Relaxed surfaces of ZrIn2 (I41/amd)

Miller indices refer to the conventional cell with roughly a = 4.4 Å, c = 27.4 Å. A slab's termination, or an adsorbate's site, needn't be the most stable one. Unless it was free, the lattice is the bulk crystal's, which may come from another functional.

A (116) slab with OH added as an adsorbate (HIn32OZr16), relaxed in r2SCAN with the first 24 atoms held:
50
Lattice="6.2317 0 0 0 16.5724 0 0 0 22.9104" pbc="T T F"
In 6.143 7.389 6.047
In 1.647 15.675 6.047
In 1.494 4.534 6.095
In 3.015 7.355 6.08
In 0.063 12.82 6.095
In 4.775 15.641 6.08
In 3.232 1.944 6.222
In 4.557 10.231 6.222
Zr 0.1 1.752 6.478
Zr 1.458 10.038 6.478
Zr 4.671 4.706 6.582
Zr 3.118 12.992 6.582
Zr 3.163 0.04 8.887
In 4.658 2.765 8.881
In 0.03 5.7 8.889
In 3.084 5.675 8.866
Zr 4.627 8.326 8.887
In 3.132 11.051 8.881
In 1.528 13.986 8.889
In 4.706 13.961 8.866
In 0.034 0.172 8.972
Zr 1.578 2.999 8.991
In 1.524 8.458 8.972
Zr 6.211 11.285 8.991
In 1.548 1.089 11.442
Zr 1.525 6.532 11.429
Zr 6.223 14.834 11.411
Zr 4.652 1.225 11.524
In 0.044 3.833 11.492
In 3.134 3.881 11.538
In 6.231 9.358 11.451
Zr 3.133 9.535 11.49
In 1.518 12.137 11.507
In 4.705 12.165 11.539
In 3.147 15.06 11.524
In 4.62 6.78 11.584
Zr 3.104 13.114 13.819
Zr 4.868 4.819 13.919
Zr 1.503 16.069 13.936
In 2.997 7.771 14.066
Zr 6.199 7.809 14.07
In 1.804 4.888 14.195
In 4.6 15.851 14.186
In 0.042 2.131 14.346
In 3.159 2.087 14.332
In 4.703 10.508 14.349
In 0.055 13.31 14.312
In 1.57 10.516 14.371
O 5.575 6.254 15.421
H 4.899 6.514 16.058

A (116) slab with OH added as an adsorbate (HIn32OZr16), relaxed in r2SCAN with the first 24 atoms held:
50
Lattice="6.2317 0 0 0 16.5724 0 0 0 22.9104" pbc="T T F"
In 6.143 7.389 6.047
In 1.647 15.675 6.047
In 1.494 4.534 6.095
In 3.015 7.355 6.08
In 0.063 12.82 6.095
In 4.775 15.641 6.08
In 3.232 1.944 6.222
In 4.557 10.231 6.222
Zr 0.1 1.752 6.478
Zr 1.458 10.038 6.478
Zr 4.671 4.706 6.582
Zr 3.118 12.992 6.582
Zr 3.163 0.04 8.887
In 4.658 2.765 8.881
In 0.03 5.7 8.889
In 3.084 5.675 8.866
Zr 4.627 8.326 8.887
In 3.132 11.051 8.881
In 1.528 13.986 8.889
In 4.706 13.961 8.866
In 0.034 0.172 8.972
Zr 1.578 2.999 8.991
In 1.524 8.458 8.972
Zr 6.211 11.285 8.991
In 1.52 1.093 11.442
Zr 1.579 6.542 11.408
Zr 6.201 14.835 11.411
Zr 4.623 1.226 11.517
In 0.019 3.853 11.495
In 3.072 3.863 11.534
In 4.678 6.773 11.539
In 0.018 9.331 11.476
Zr 3.122 9.503 11.541
In 1.513 12.135 11.502
In 4.693 12.152 11.531
In 3.125 15.076 11.519
Zr 4.673 4.806 13.81
Zr 3.094 13.146 13.804
Zr 1.458 16.08 13.931
In 3.209 7.525 14.058
In 4.553 15.882 14.187
In 3.037 2.155 14.333
In 1.508 4.931 14.25
Zr 0.064 7.825 14.333
In 1.596 10.519 14.306
In 4.709 10.545 14.285
In 0.045 13.326 14.306
In 6.145 2.134 14.359
O 0.351 7.623 16.217
H 0.695 7.7 17.105

A (116) slab with N2 added as an adsorbate (In32N2Zr16), relaxed in r2SCAN with the first 24 atoms held:
50
Lattice="6.2317 0 0 0 16.5724 0 0 0 22.9104" pbc="T T F"
In 6.143 7.389 6.047
In 1.647 15.675 6.047
In 1.494 4.534 6.095
In 3.015 7.355 6.08
In 0.063 12.82 6.095
In 4.775 15.641 6.08
In 3.232 1.944 6.222
In 4.557 10.231 6.222
Zr 0.1 1.752 6.478
Zr 1.458 10.038 6.478
Zr 4.671 4.706 6.582
Zr 3.118 12.992 6.582
Zr 3.163 0.04 8.887
In 4.658 2.765 8.881
In 0.03 5.7 8.889
In 3.084 5.675 8.866
Zr 4.627 8.326 8.887
In 3.132 11.051 8.881
In 1.528 13.986 8.889
In 4.706 13.961 8.866
In 0.034 0.172 8.972
Zr 1.578 2.999 8.991
In 1.524 8.458 8.972
Zr 6.211 11.285 8.991
Zr 1.542 6.526 11.409
Zr 6.214 14.834 11.412
In 1.54 1.096 11.451
Zr 4.643 1.219 11.524
In 0.034 3.834 11.51
In 3.137 3.878 11.52
In 4.639 6.781 11.549
In 0.011 9.36 11.456
Zr 3.134 9.524 11.502
In 1.511 12.126 11.51
In 4.7 12.155 11.544
In 3.135 15.055 11.522
Zr 3.087 13.106 13.815
Zr 4.826 4.886 13.945
Zr 1.486 16.062 13.936
In 3.032 7.662 14.058
Zr 6.17 7.771 14.095
In 1.718 4.84 14.168
In 4.58 15.836 14.185
In 0.05 13.293 14.301
In 3.124 2.082 14.373
In 6.224 2.119 14.387
In 1.554 10.468 14.396
In 4.683 10.505 14.374
N 5.604 6.092 15.503
N 6.119 6.947 16.16

A (116) slab with N2 added as an adsorbate (In32N2Zr16), relaxed in r2SCAN with the first 24 atoms held:
50
Lattice="6.2317 0 0 0 16.5724 0 0 0 22.9104" pbc="T T F"
In 6.143 7.389 6.047
In 1.647 15.675 6.047
In 1.494 4.534 6.095
In 3.015 7.355 6.08
In 0.063 12.82 6.095
In 4.775 15.641 6.08
In 3.232 1.944 6.222
In 4.557 10.231 6.222
Zr 0.1 1.752 6.478
Zr 1.458 10.038 6.478
Zr 4.671 4.706 6.582
Zr 3.118 12.992 6.582
Zr 3.163 0.04 8.887
In 4.658 2.765 8.881
In 0.03 5.7 8.889
In 3.084 5.675 8.866
Zr 4.627 8.326 8.887
In 3.132 11.051 8.881
In 1.528 13.986 8.889
In 4.706 13.961 8.866
In 0.034 0.172 8.972
Zr 1.578 2.999 8.991
In 1.524 8.458 8.972
Zr 6.211 11.285 8.991
In 1.522 1.086 11.438
Zr 1.58 6.543 11.407
In 0.028 9.363 11.449
Zr 6.204 14.829 11.416
Zr 4.625 1.222 11.521
In 0.024 3.845 11.514
In 3.079 3.873 11.54
In 4.659 6.78 11.532
Zr 3.154 9.503 11.528
In 1.523 12.131 11.512
In 4.701 12.154 11.539
In 3.126 15.069 11.524
Zr 4.667 4.83 13.823
Zr 3.107 13.128 13.817
Zr 1.45 16.075 13.932
Zr 0.073 7.8 14.02
In 3.209 7.584 14.156
In 4.551 15.884 14.182
In 3.013 2.184 14.325
In 1.494 4.995 14.292
In 1.63 10.467 14.339
In 4.746 10.494 14.313
In 0.052 13.3 14.313
In 6.138 2.152 14.361
N 0.186 7.799 16.314
N 0.197 7.795 17.422
